Relaxed structures from a DFT study of a free-standing (001) film of 6 cation layers cut from tetragonal (P42/nmc) Hf0.5Zr0.5O2; indexed on a 3.6 × 3.6 × 5.2 Å cell, Hf and Zr in alternate planes, at -3% biaxial strain, bare

They can include metastable forms, forms that only their symmetry keeps from distorting, and reference structures, such as a clean host or a free molecule. Many lattices were held, and may come from another functional. Learned potentials proposed many of the starting structures, and made any amorphous part.

A bulk crystal (Hf0.5Zr0.5O2), relaxed in r2SCAN+rVV10 with the lattice of the film's plane held:
{"group": "Pban", "origin": 2, "cell": {"a": 4.911, "b": 5.262, "c": 4.911}, "sites": [["Hf", "2b", 0.25, 0.75, 0], ["O", "8m", 0.0011, 0.5471, 0.2488], ["Zr", "2d", 0.25, 0.25, 0.5]]}

A film (6 Hf, 24 O and 6 Zr atoms), relaxed in r2SCAN+rVV10:
36
Lattice="4.9109 0 0 0 4.9113 0 0 0 29.3" pbc="T T F"
O 1.203 1.285 7.006
O 3.7 3.691 7.005
Zr 2.452 0.031 7.938
Hf 4.907 2.487 8.044
O 3.652 1.24 8.978
O 1.245 3.74 8.979
O 1.173 1.295 9.665
O 3.723 3.684 9.663
Hf 4.91 0.027 10.683
Zr 2.455 2.483 10.667
O 3.679 1.248 11.71
O 1.229 3.718 11.71
O 1.216 1.257 12.287
O 3.694 3.708 12.286
Zr 2.453 0.024 13.327
Hf 4.908 2.481 13.329
O 3.687 1.258 14.375
O 1.221 3.702 14.375
O 1.22 1.246 14.925
O 3.687 3.713 14.925
Hf 4.908 0.025 15.971
Zr 2.452 2.48 15.974
O 3.692 1.25 17.014
O 1.213 3.711 17.014
O 1.227 1.26 17.59
O 3.677 3.701 17.59
Zr 2.451 0.024 18.633
Hf 4.907 2.48 18.617
O 3.724 1.222 19.636
O 1.174 3.744 19.636
O 1.245 1.277 20.321
O 3.653 3.689 20.322
Hf 4.906 0.026 21.256
Zr 2.45 2.481 21.362
O 3.7 1.23 22.295
O 1.202 3.735 22.294
